Relaxed structures from a DFT study of O on Si's site at the intrinsic stacking fault on (111) in Si (Fd-3m)

They can include metastable forms, forms that only their symmetry keeps from distorting, and reference structures, such as a clean host or a free molecule. Many lattices were held, and may come from another functional. Learned potentials proposed many of the starting structures, and made any amorphous part.

A periodic cell with the fault and a point defect at one site (1 O and 191 Si atoms), relaxed in r2SCAN:
192
Lattice="11.54 -6.6626 0 0 13.3252 0 0 0 25.1684" pbc="T T T"
Si 9.653 -3.352 0.019
Si 3.878 -0.018 2.322
Si 7.727 -0.018 2.331
Si 5.802 3.312 2.336
Si 9.651 3.325 2.33
Si 3.869 6.636 2.33
Si 7.714 6.645 2.345
Si 0.026 6.654 2.345
Si 1.956 9.976 2.336
Si 5.802 9.974 2.331
Si 9.676 -3.366 2.393
Si 0.031 -0.012 2.353
Si 1.949 3.31 2.353
Si 7.724 -4.46 3.131
Si 1.96 -1.124 3.112
Si 5.801 -1.128 3.107
Si 9.648 -1.128 3.131
Si 3.877 2.196 3.112
Si 7.734 2.207 3.107
Si 1.945 5.534 3.129
Si 5.789 5.528 3.131
Si 9.643 5.542 3.129
Si 0.03 8.879 3.13
Si 3.879 8.855 3.107
Si 0.074 2.178 3.219
Si 7.735 -4.462 5.485
Si 1.985 -1.147 5.47
Si 5.8 -1.128 5.458
Si 9.655 -1.136 5.485
Si 3.908 2.184 5.47
Si 7.763 2.209 5.457
Si 1.944 5.526 5.486
Si 5.786 5.512 5.491
Si 9.65 5.547 5.485
Si 3.892 8.829 5.457
Si 0.043 8.889 5.491
Si 0.148 2.136 5.626
Si 5.848 1.104 6.222
Si 3.892 11.04 6.222
Si 9.667 -5.561 6.281
Si 7.717 -2.234 6.252
Si 9.671 1.098 6.264
Si 0.033 4.403 6.281
Si 3.854 4.394 6.273
Si 7.727 4.425 6.257
Si 5.809 7.733 6.264
Si 1.954 7.753 6.257
Si 0.044 11.122 6.273
Si 2.143 0.983 6.419
Si 9.557 -5.515 8.626
Si 7.655 -2.198 8.602
Si 11.48 -2.187 8.626
Si 5.778 1.116 8.565
Si 9.636 1.185 8.615
Si 3.706 4.256 8.624
Si 7.679 4.448 8.609
Si 5.716 7.72 8.615
Si 1.911 7.783 8.609
Si 3.847 11.094 8.565
Si 0.09 11.32 8.624
Si 3.782 0.038 9.13
O 1.142 1.562 9.196
Si 9.554 -3.294 9.401
Si 7.697 0.032 9.388
Si 11.526 0.031 9.412
Si 5.741 3.321 9.383
Si 9.671 3.45 9.391
Si 3.771 6.557 9.391
Si 7.66 6.66 9.411
Si 1.918 10.025 9.383
Si 5.745 9.976 9.389
Si 0.036 0.313 9.477
Si 1.671 3.144 9.477
Si 3.762 0.049 11.585
Si 11.501 -6.632 11.812
Si 5.737 -3.311 11.756
Si 9.582 -3.31 11.774
Si 7.659 0.02 11.755
Si 11.51 0.022 11.779
Si 5.748 3.342 11.754
Si 1.878 3.351 11.812
Si 9.598 3.362 11.761
Si 3.812 6.664 11.761
Si 7.661 6.678 11.779
Si 1.903 10.008 11.754
Si 3.812 -2.161 12.495
Si 5.701 1.111 12.494
Si 9.574 -5.526 12.583
Si 7.659 -2.201 12.555
Si 11.497 -2.196 12.584
Si 1.9 1.124 12.575
Si 9.581 1.137 12.553
Si 3.824 4.451 12.559
Si 7.667 4.455 12.56
Si 11.521 4.457 12.559
Si 1.9 7.79 12.56
Si 5.73 7.79 12.552
Si 9.591 -5.537 14.95
Si 3.826 -2.19 14.888
Si 7.672 -2.208 14.927
Si 1.913 1.117 14.944
Si 5.733 1.114 14.887
Si 9.595 1.126 14.927
Si 3.828 4.45 14.932
Si 7.673 4.451 14.932
Si 11.524 4.454 14.932
Si 1.906 7.787 14.932
Si 5.746 7.785 14.927
Si 11.515 -2.205 14.95
Si 11.523 -6.651 15.725
Si 5.743 -3.314 15.703
Si 9.592 -3.316 15.733
Si 3.834 0.008 15.725
Si 7.665 0.016 15.703
Si 11.52 0.018 15.726
Si 1.905 3.341 15.725
Si 5.751 3.33 15.708
Si 9.6 3.345 15.722
Si 3.828 6.671 15.722
Si 7.669 6.672 15.725
Si 1.915 10.012 15.708
Si 11.533 -6.657 18.079
Si 5.757 -3.324 18.065
Si 9.605 -3.324 18.085
Si 3.844 0.002 18.08
Si 7.681 0.008 18.065
Si 11.531 0.009 18.08
Si 1.915 3.335 18.08
Si 5.762 3.329 18.067
Si 9.61 3.338 18.076
Si 3.838 6.665 18.077
Si 7.681 6.666 18.08
Si 1.922 10.002 18.067
Si 11.532 -4.437 18.866
Si 1.919 -1.106 18.862
Si 5.769 -1.109 18.866
Si 9.606 -1.102 18.861
Si 3.841 2.223 18.862
Si 7.688 2.225 18.859
Si 11.538 2.231 18.86
Si 5.761 5.55 18.86
Si 1.915 5.556 18.865
Si 9.61 5.558 18.865
Si 3.841 8.887 18.86
Si 7.681 8.889 18.861
Si 1.931 -1.112 21.219
Si 5.782 -1.117 21.225
Si 9.621 -1.111 21.22
Si 0.003 2.219 21.224
Si 3.852 2.216 21.219
Si 7.7 2.219 21.216
Si 1.926 5.548 21.223
Si 5.772 5.545 21.218
Si 9.622 5.552 21.222
Si 0.008 8.885 21.218
Si 3.852 8.879 21.217
Si 7.696 8.881 21.22
Si 9.621 -5.554 22.012
Si 3.856 -2.226 22.003
Si 7.708 -2.229 22.018
Si 1.929 1.108 22.007
Si 5.78 1.106 22.003
Si 9.626 1.11 22.004
Si 0.004 4.439 22.012
Si 3.851 4.434 22.008
Si 7.7 4.439 22.005
Si 1.93 7.77 22.006
Si 5.775 7.766 22.004
Si 0.009 11.105 22.007
Si 9.633 -5.562 24.372
Si 3.867 -2.233 24.359
Si 7.725 -2.239 24.38
Si 1.939 1.101 24.364
Si 5.791 1.099 24.359
Si 9.637 1.104 24.361
Si 0.016 4.432 24.372
Si 3.861 4.426 24.365
Si 7.711 4.433 24.362
Si 1.94 7.762 24.362
Si 5.786 7.759 24.361
Si 0.021 11.1 24.365
Si 5.793 -3.345 25.146
Si 3.867 -0.011 25.138
Si 7.717 -0.012 25.146
Si 5.79 3.319 25.147
Si 9.64 3.326 25.144
Si 3.863 6.646 25.145
Si 1.944 9.984 25.148
Si 0.019 -0.006 25.159
Si 1.938 3.318 25.159
Si 0.018 6.655 25.155
Si 7.709 6.651 25.155

A periodic cell with the fault and a point defect at one site (1 O and 191 Si atoms), relaxed in r2SCAN:
192
Lattice="11.54 -6.6626 0 0 13.3252 0 0 0 25.1684" pbc="T T T"
Si 9.628 -3.336 0
Si 1.924 10.006 -0.002
Si 3.853 -0.002 2.308
Si 1.925 3.337 2.309
Si 11.536 6.66 2.31
Si 5.779 -3.333 2.352
Si 9.631 -3.338 2.363
Si 7.7 -0.006 2.352
Si 5.761 3.325 2.36
Si 9.611 3.33 2.352
Si 0.004 6.67 2.352
Si 3.845 6.67 2.352
Si 7.69 6.657 2.352
Si 1.925 10.007 2.361
Si 7.706 -4.448 3.14
Si 1.925 -1.077 3.113
Si 5.77 -1.109 3.127
Si 9.629 -1.117 3.14
Si 0.032 2.203 3.116
Si 3.82 2.205 3.111
Si 7.684 2.215 3.139
Si 5.76 5.546 3.139
Si 1.925 5.551 3.127
Si 9.619 5.553 3.127
Si 0.002 8.897 3.139
Si 3.848 8.896 3.139
Si 7.769 -4.464 5.493
Si 9.674 -1.164 5.493
Si 5.784 -1.118 5.483
Si 1.927 -0.807 5.453
O 1.933 1.108 5.503
Si 0.266 2.068 5.458
Si 3.587 2.068 5.451
Si 7.62 2.199 5.492
Si 5.714 5.498 5.492
Si 9.606 5.545 5.484
Si 1.924 5.566 5.484
Si 0.02 8.959 5.493
Si 3.83 8.958 5.493
Si 9.755 -5.574 6.275
Si 7.715 -2.233 6.271
Si 3.799 -2.093 6.274
Si 5.635 1.088 6.273
Si 9.618 1.111 6.266
Si 0.088 4.334 6.274
Si 3.76 4.332 6.273
Si 7.674 4.43 6.271
Si 1.924 7.796 6.271
Si 5.771 7.772 6.266
Si 0.052 11.235 6.274
Si 9.648 -5.563 8.629
Si 3.839 -2.188 8.629
Si 7.698 -2.224 8.623
Si 1.919 1.111 8.559
Si 5.736 1.1 8.628
Si 9.616 1.11 8.617
Si 0.024 4.419 8.629
Si 3.821 4.418 8.628
Si 7.688 4.438 8.623
Si 1.923 7.779 8.623
Si 5.769 7.773 8.617
Si 0.007 11.138 8.629
Si 5.762 -3.325 9.396
Si 9.625 -3.336 9.406
Si 0.04 0.024 9.432
Si 3.802 0.025 9.428
Si 7.683 0.004 9.395
Si 1.923 3.283 9.431
Si 5.761 3.326 9.405
Si 9.625 3.338 9.395
Si 0.001 6.653 9.396
Si 3.845 6.652 9.395
Si 7.702 6.666 9.395
Si 1.923 10.003 9.405
Si 5.765 -3.329 11.772
Si 9.618 -3.333 11.78
Si 0.003 0.002 11.799
Si 3.841 0.003 11.796
Si 7.689 0.002 11.772
Si 1.923 3.326 11.798
Si 5.767 3.33 11.78
Si 9.62 3.334 11.772
Si -0.001 6.658 11.772
Si 3.846 6.658 11.772
Si 7.696 6.665 11.772
Si 1.923 9.997 11.78
Si 9.616 -5.552 12.577
Si 3.845 -2.22 12.576
Si 7.692 -2.221 12.564
Si 1.922 1.11 12.596
Si 5.768 1.11 12.576
Si 9.615 1.11 12.562
Si -0.001 4.441 12.577
Si 3.846 4.441 12.577
Si 7.693 4.442 12.564
Si 1.923 7.772 12.564
Si 5.769 7.773 12.562
Si -0.001 11.104 12.577
Si 9.615 -5.55 14.949
Si 7.691 -2.22 14.939
Si 11.538 -2.22 14.948
Si 5.77 1.112 14.947
Si 9.616 1.111 14.938
Si 3.847 4.442 14.948
Si 7.694 4.443 14.939
Si 1.923 7.772 14.939
Si 5.769 7.773 14.938
Si 0 11.103 14.948
Si 3.845 11.103 14.948
Si 1.923 1.111 14.962
Si 5.77 -3.332 15.731
Si 9.613 -3.329 15.735
Si 3.848 -0.001 15.741
Si 7.693 0.001 15.731
Si 11.539 0.002 15.732
Si 1.923 3.335 15.741
Si 5.772 3.333 15.734
Si 9.615 3.331 15.732
Si 3.847 6.664 15.732
Si 7.692 6.663 15.732
Si 11.537 6.662 15.74
Si 1.923 9.991 15.735
Si 5.77 -3.331 18.087
Si 9.614 -3.329 18.089
Si 3.848 0 18.094
Si 7.693 0.001 18.086
Si 1.923 3.335 18.094
Si 5.771 3.333 18.088
Si 9.616 3.332 18.087
Si -0.001 6.664 18.087
Si 3.846 6.664 18.087
Si 7.692 6.664 18.087
Si 11.538 6.663 18.094
Si 1.923 9.993 18.089
Si 7.692 -4.441 18.873
Si 11.538 -4.439 18.874
Si 1.923 -1.111 18.874
Si 5.772 -1.111 18.876
Si 9.615 -1.108 18.873
Si 3.848 2.223 18.874
Si 7.694 2.222 18.872
Si 1.923 5.557 18.876
Si 5.77 5.554 18.872
Si 9.614 5.552 18.876
Si -0.001 8.884 18.873
Si 3.847 8.883 18.873
Si 7.692 -4.44 21.228
Si 11.538 -4.439 21.229
Si 5.773 -1.111 21.233
Si 9.615 -1.108 21.228
Si 3.849 2.224 21.229
Si 7.695 2.223 21.228
Si 1.923 5.557 21.233
Si 5.771 5.555 21.228
Si 9.614 5.551 21.233
Si -0.001 8.883 21.228
Si 3.847 8.883 21.228
Si 1.923 12.213 21.23
Si 9.613 -5.55 22.013
Si 7.697 -2.222 22.021
Si 11.538 -2.217 22.013
Si 1.924 1.112 22.007
Si 5.774 1.112 22.013
Si 9.617 1.112 22.016
Si 3.849 4.446 22.013
Si 7.69 4.441 22.02
Si 11.539 4.439 22.013
Si 1.923 7.778 22.021
Si 5.77 7.774 22.017
Si 3.848 11.102 22.013
Si 7.701 -2.224 24.38
Si 11.538 -2.214 24.368
Si 1.924 1.111 24.359
Si 5.778 1.111 24.367
Si 9.617 1.111 24.373
Si 3.85 4.449 24.367
Si 7.687 4.439 24.379
Si 11.537 4.437 24.368
Si 1.924 7.782 24.379
Si 5.771 7.774 24.373
Si 9.61 7.773 24.368
Si 3.852 11.1 24.367
Si 3.853 -0.002 25.13
Si 1.924 3.338 25.131
Si 11.536 6.661 25.132
Si 5.776 -3.332 25.163
Si 7.699 -0.003 25.162
Si 5.762 3.327 25.166
Si 9.612 3.33 25.162
Si 0.002 6.669 25.163
Si 3.847 6.669 25.162
Si 7.69 6.66 25.162

A periodic cell with the fault and a point defect at one site (1 O and 191 Si atoms), relaxed in r2SCAN:
192
Lattice="11.54 -6.6626 0 0 13.3252 0 0 0 25.1684" pbc="T T T"
Si 9.668 -3.333 0.031
Si 1.947 10.04 0.031
Si 5.801 -3.314 2.342
Si 0.018 0.011 2.338
Si 7.72 0.004 2.344
Si 9.644 3.344 2.333
Si 5.809 3.354 2.331
Si 0.03 6.681 2.342
Si 3.863 6.684 2.344
Si 7.717 6.68 2.333
Si 9.697 -3.345 2.413
Si 3.868 0.041 2.355
Si 1.969 3.329 2.355
Si 1.951 10.071 2.413
Si 7.73 -4.427 3.128
Si 5.786 -1.094 3.126
Si 9.653 -1.105 3.132
Si 7.725 2.231 3.117
Si 3.903 2.254 3.148
Si 1.945 5.558 3.126
Si 5.794 5.575 3.117
Si 9.634 5.562 3.124
Si 0.03 8.908 3.128
Si 3.87 8.913 3.132
Si 1.938 -0.997 3.234
Si 0.105 2.177 3.234
Si 7.725 -4.423 5.477
Si 9.68 -1.162 5.48
Si 5.781 -1.077 5.48
Si 3.824 2.208 5.477
Si 7.725 2.21 5.468
Si 1.957 5.546 5.48
Si 9.603 5.545 5.481
Si 5.776 5.586 5.468
Si 0.032 8.902 5.477
Si 3.833 8.964 5.48
Si 1.829 -0.864 5.633
Si 0.166 2.017 5.633
Si 5.77 1.151 6.222
Si 3.881 4.422 6.222
Si 7.708 -2.207 6.255
Si 3.799 -2.094 6.27
Si 9.661 1.09 6.257
Si 0.086 4.338 6.27
Si 7.685 4.438 6.252
Si 11.531 4.467 6.278
Si 1.943 7.779 6.255
Si 5.775 7.822 6.257
Si 9.633 7.753 6.278
O 1.32 0.762 6.526
Si 1.797 1.038 8.337
Si 7.687 -2.23 8.605
Si 11.531 -2.224 8.608
Si 5.755 1.11 8.569
Si 9.601 1.094 8.607
Si 3.838 4.43 8.569
Si 7.676 4.432 8.605
Si 11.505 4.418 8.622
Si 1.912 7.772 8.605
Si 5.748 7.768 8.607
Si 9.578 7.755 8.622
Si 3.839 11.099 8.608
Si 3.775 0.025 9.262
Si 1.909 3.258 9.262
Si 9.607 -3.342 9.392
Si 7.667 -0.01 9.387
Si 11.531 -0.003 9.395
Si 5.752 3.321 9.383
Si 9.588 3.309 9.404
Si 3.825 6.646 9.387
Si 7.66 6.65 9.404
Si 11.505 6.642 9.376
Si 1.909 9.992 9.392
Si 5.763 9.988 9.395
Si 3.802 0.016 11.679
Si 1.915 3.285 11.679
Si 9.606 -3.335 11.762
Si 7.677 -0.004 11.758
Si 11.531 -0.008 11.764
Si 5.763 3.327 11.753
Si 9.604 3.322 11.772
Si 3.835 6.652 11.758
Si 7.678 6.657 11.772
Si 11.536 6.66 11.753
Si 1.914 9.987 11.762
Si 5.758 9.991 11.764
Si 3.833 -2.203 12.523
Si 1.911 1.104 12.548
Si 5.739 1.101 12.522
Si 0.009 4.422 12.524
Si 3.823 4.421 12.522
Si 7.683 -2.224 12.555
Si 9.604 1.099 12.56
Si 7.682 4.435 12.561
Si 11.53 4.438 12.551
Si 1.915 7.766 12.555
Si 5.754 7.768 12.56
Si 9.608 7.767 12.551
Si 3.844 -2.21 14.907
Si 7.692 -2.222 14.928
Si 1.923 1.111 14.925
Si 5.758 1.105 14.906
Si 9.613 1.106 14.932
Si 0.008 4.434 14.908
Si 3.836 4.435 14.906
Si 7.688 4.439 14.933
Si 11.536 4.442 14.926
Si 1.921 7.773 14.928
Si 5.764 7.773 14.932
Si 9.615 7.77 14.926
Si 5.764 -3.327 15.713
Si 9.621 -3.331 15.71
Si 0.001 0.001 15.717
Si 3.846 0.001 15.719
Si 7.685 0 15.713
Si 1.924 3.33 15.719
Si 5.761 3.327 15.705
Si 9.615 3.33 15.72
Si 0.001 6.656 15.713
Si 3.842 6.656 15.713
Si 7.691 6.662 15.72
Si 1.926 9.998 15.71
Si 5.773 -3.326 18.072
Si 9.625 -3.327 18.069
Si 0.008 0.005 18.074
Si 3.855 0.003 18.078
Si 7.695 0.004 18.072
Si 1.93 3.337 18.078
Si 5.772 3.333 18.066
Si 9.623 3.335 18.077
Si 0.006 6.662 18.072
Si 3.85 6.663 18.072
Si 7.699 6.667 18.077
Si 1.931 9.999 18.069
Si 7.7 -4.435 18.858
Si 1.932 -1.106 18.862
Si 5.778 -1.108 18.871
Si 9.621 -1.106 18.86
Si 0.007 2.227 18.862
Si 3.854 2.225 18.865
Si 7.697 2.225 18.859
Si 1.929 5.559 18.871
Si 5.775 5.554 18.859
Si 9.626 5.558 18.862
Si 0.009 8.886 18.858
Si 3.852 8.886 18.86
Si 7.708 -4.433 21.219
Si 1.939 -1.102 21.22
Si 5.789 -1.106 21.234
Si 9.631 -1.104 21.221
Si 0.015 2.231 21.22
Si 3.861 2.229 21.224
Si 7.704 2.228 21.219
Si 1.936 5.567 21.234
Si 5.781 5.558 21.219
Si 9.634 5.563 21.22
Si 0.014 8.892 21.219
Si 3.859 8.893 21.221
Si 9.633 -5.54 22.009
Si 3.861 -2.213 22.014
Si 7.718 -2.218 22.026
Si 1.938 1.119 22.008
Si 5.784 1.117 22.015
Si 9.63 1.119 22.005
Si 0.014 4.451 22.014
Si 3.859 4.451 22.015
Si 7.711 4.452 22
Si 1.937 7.794 22.026
Si 5.784 7.781 22.005
Si 0.018 11.113 22.009
Si 9.64 -5.538 24.368
Si 3.87 -2.204 24.374
Si 7.734 -2.221 24.393
Si 1.945 1.123 24.365
Si 5.79 1.121 24.374
Si 9.637 1.121 24.363
Si 0.026 4.454 24.374
Si 3.866 4.454 24.374
Si 7.718 4.456 24.355
Si 1.943 7.809 24.393
Si 5.789 7.785 24.363
Si 0.024 11.118 24.368
Si 0.023 0.013 25.15
Si 5.799 3.348 25.147
Si 9.64 3.344 25.146
Si 7.716 6.676 25.146
Si 5.795 -3.32 25.155
Si 3.863 0.014 25.164
Si 7.718 0.007 25.156
Si 1.944 3.339 25.164
Si 0.022 6.679 25.155
Si 3.865 6.681 25.156

A periodic cell with the fault and a point defect at one site (1 O and 191 Si atoms), relaxed in r2SCAN:
192
Lattice="11.54 -6.6626 0 0 13.3252 0 0 0 25.1684" pbc="T T T"
Si 0.011 0.026 0.006
Si 3.835 0.026 0.005
Si 1.923 10.06 0.059
Si 5.775 -3.295 2.344
Si 9.617 -3.279 2.328
Si 7.681 0.038 2.334
Si 1.923 3.389 2.276
Si 5.769 3.384 2.327
Si 9.612 3.367 2.345
Si 0.002 6.713 2.33
Si 3.845 6.713 2.33
Si 7.705 6.701 2.334
Si 0.017 0.047 2.371
Si 3.829 0.047 2.37
Si 1.923 10.116 2.451
Si 7.71 -4.406 3.123
Si 5.761 -1.074 3.129
Si 9.614 -1.062 3.111
Si 0.019 2.284 3.091
Si 3.829 2.284 3.09
Si 7.677 2.257 3.122
Si 1.924 5.596 3.105
Si 5.773 5.601 3.111
Si 9.626 5.588 3.129
Si 0 8.931 3.133
Si 3.847 8.931 3.132
Si 1.923 -0.962 3.339
Si 0.222 2.311 5.414
Si 3.629 2.313 5.412
Si 7.781 -4.424 5.476
Si 5.756 -1.081 5.483
Si 9.608 -1.089 5.46
Si 7.607 2.24 5.476
Si 11.512 2.228 5.481
Si 1.924 5.619 5.461
Si 5.781 5.575 5.46
Si 9.633 5.581 5.483
Si 3.877 8.894 5.48
Si 1.923 -1.045 5.796
Si 9.791 -5.512 6.237
Si 5.599 1.151 6.237
Si 0.017 4.486 6.23
Si 3.832 4.486 6.229
Si 3.88 -2.237 6.301
Si 7.695 -2.202 6.256
Si 9.564 1.121 6.259
Si 11.508 4.423 6.3
Si 7.693 4.462 6.256
Si 1.924 7.813 6.258
Si 5.824 7.787 6.259
O 1.92 0.256 6.872
Si 1.923 0.811 8.467
Si 7.693 -2.255 8.608
Si 5.745 1.089 8.59
Si 9.608 1.057 8.609
Si 0.017 4.396 8.576
Si 3.83 4.396 8.575
Si 7.694 4.407 8.608
Si 11.502 4.375 8.646
Si 5.78 7.72 8.609
Si 1.924 7.752 8.609
Si 9.642 7.751 8.591
Si 3.885 11.037 8.647
Si 1.924 3.152 9.212
Si 9.628 -3.357 9.384
Si 3.875 -0.071 9.423
Si 7.673 -0.033 9.383
Si 5.759 3.306 9.384
Si 9.593 3.264 9.419
Si 0.011 6.616 9.384
Si 3.837 6.616 9.384
Si 7.714 6.629 9.382
Si 11.513 6.592 9.425
Si 5.795 9.928 9.419
Si 1.924 9.964 9.41
Si 1.924 3.246 11.646
Si 9.619 -3.354 11.757
Si 3.847 -0.034 11.785
Si 7.682 -0.026 11.759
Si 5.769 3.309 11.757
Si 9.609 3.292 11.784
Si 0.003 6.629 11.757
Si 3.844 6.629 11.757
Si 7.704 6.637 11.759
Si 1.924 9.967 11.779
Si 5.778 9.955 11.784
Si -0.001 13.291 11.787
Si 0.027 4.394 12.513
Si 3.82 4.395 12.513
Si 7.697 -2.245 12.561
Si 1.923 1.077 12.558
Si 5.768 1.091 12.561
Si 9.613 1.069 12.561
Si 7.69 4.418 12.561
Si 11.534 4.407 12.571
Si 1.923 7.743 12.556
Si 5.773 7.732 12.561
Si 9.618 7.753 12.561
Si 3.852 11.07 12.57
Si 7.696 -2.235 14.933
Si 1.923 1.098 14.932
Si 5.771 1.097 14.933
Si 9.616 1.089 14.934
Si 0.013 4.419 14.9
Si 3.834 4.419 14.9
Si 7.691 4.427 14.933
Si 11.537 4.424 14.941
Si 1.924 7.757 14.929
Si 5.771 7.752 14.934
Si 9.616 7.76 14.933
Si 3.849 11.087 14.941
Si 9.625 -3.34 15.712
Si 3.847 -0.013 15.723
Si 7.691 -0.014 15.725
Si 1.924 3.319 15.723
Si 5.762 3.322 15.712
Si 9.613 3.313 15.725
Si 0.003 6.64 15.711
Si 3.845 6.64 15.711
Si 7.696 6.649 15.725
Si 1.924 9.978 15.725
Si 5.774 9.976 15.725
Si 0 13.313 15.723
Si 9.621 -3.329 18.07
Si 0.001 -0.001 18.078
Si 3.845 -0.001 18.078
Si 7.689 -0.001 18.079
Si 1.923 3.336 18.081
Si 5.764 3.333 18.07
Si 9.614 3.327 18.081
Si 0 6.659 18.07
Si 3.846 6.659 18.07
Si 7.698 6.661 18.079
Si 1.923 9.991 18.079
Si 5.772 9.99 18.081
Si 7.7 -4.44 18.863
Si 5.766 -1.111 18.867
Si 9.615 -1.108 18.859
Si 0.001 2.223 18.863
Si 3.845 2.223 18.863
Si 7.687 2.222 18.863
Si 1.923 5.56 18.869
Si 5.772 5.555 18.858
Si 9.62 5.551 18.867
Si 0 8.881 18.864
Si 3.847 8.881 18.863
Si 1.923 12.213 18.865
Si 7.7 -4.429 21.222
Si 1.923 -1.1 21.223
Si 5.764 -1.098 21.226
Si 9.613 -1.094 21.214
Si 0.001 2.236 21.22
Si 3.844 2.235 21.22
Si 7.686 2.233 21.222
Si 1.923 5.58 21.229
Si 5.774 5.568 21.214
Si 9.622 5.564 21.226
Si 0 8.898 21.224
Si 3.846 8.897 21.223
Si 9.623 -5.539 22.014
Si 3.843 -2.208 22.019
Si 7.692 -2.205 22.004
Si 11.537 -2.2 21.996
Si 1.923 1.123 22.006
Si 5.763 1.124 22.014
Si 9.613 1.127 22.005
Si 3.85 4.463 21.995
Si 7.694 4.457 22.005
Si 1.923 7.805 22.031
Si 5.773 7.79 22.005
Si 0.004 11.118 22.019
Si 11.536 -2.183 24.346
Si 3.851 4.479 24.346
Si 9.627 -5.528 24.373
Si 3.842 -2.192 24.381
Si 7.691 -2.193 24.361
Si 1.923 1.136 24.362
Si 5.758 1.135 24.373
Si 9.612 1.14 24.362
Si 7.695 4.469 24.361
Si 1.923 7.832 24.399
Si 5.774 7.802 24.362
Si 0.004 11.134 24.382
Si 9.62 -3.299 25.141
Si 7.688 0.028 25.147
Si 11.539 0.036 25.145
Si 1.924 3.372 25.106
Si 5.767 3.363 25.14
Si 3.848 6.699 25.145
Si 7.698 6.691 25.148
Si 5.772 -3.303 25.155
Si 9.614 3.36 25.156
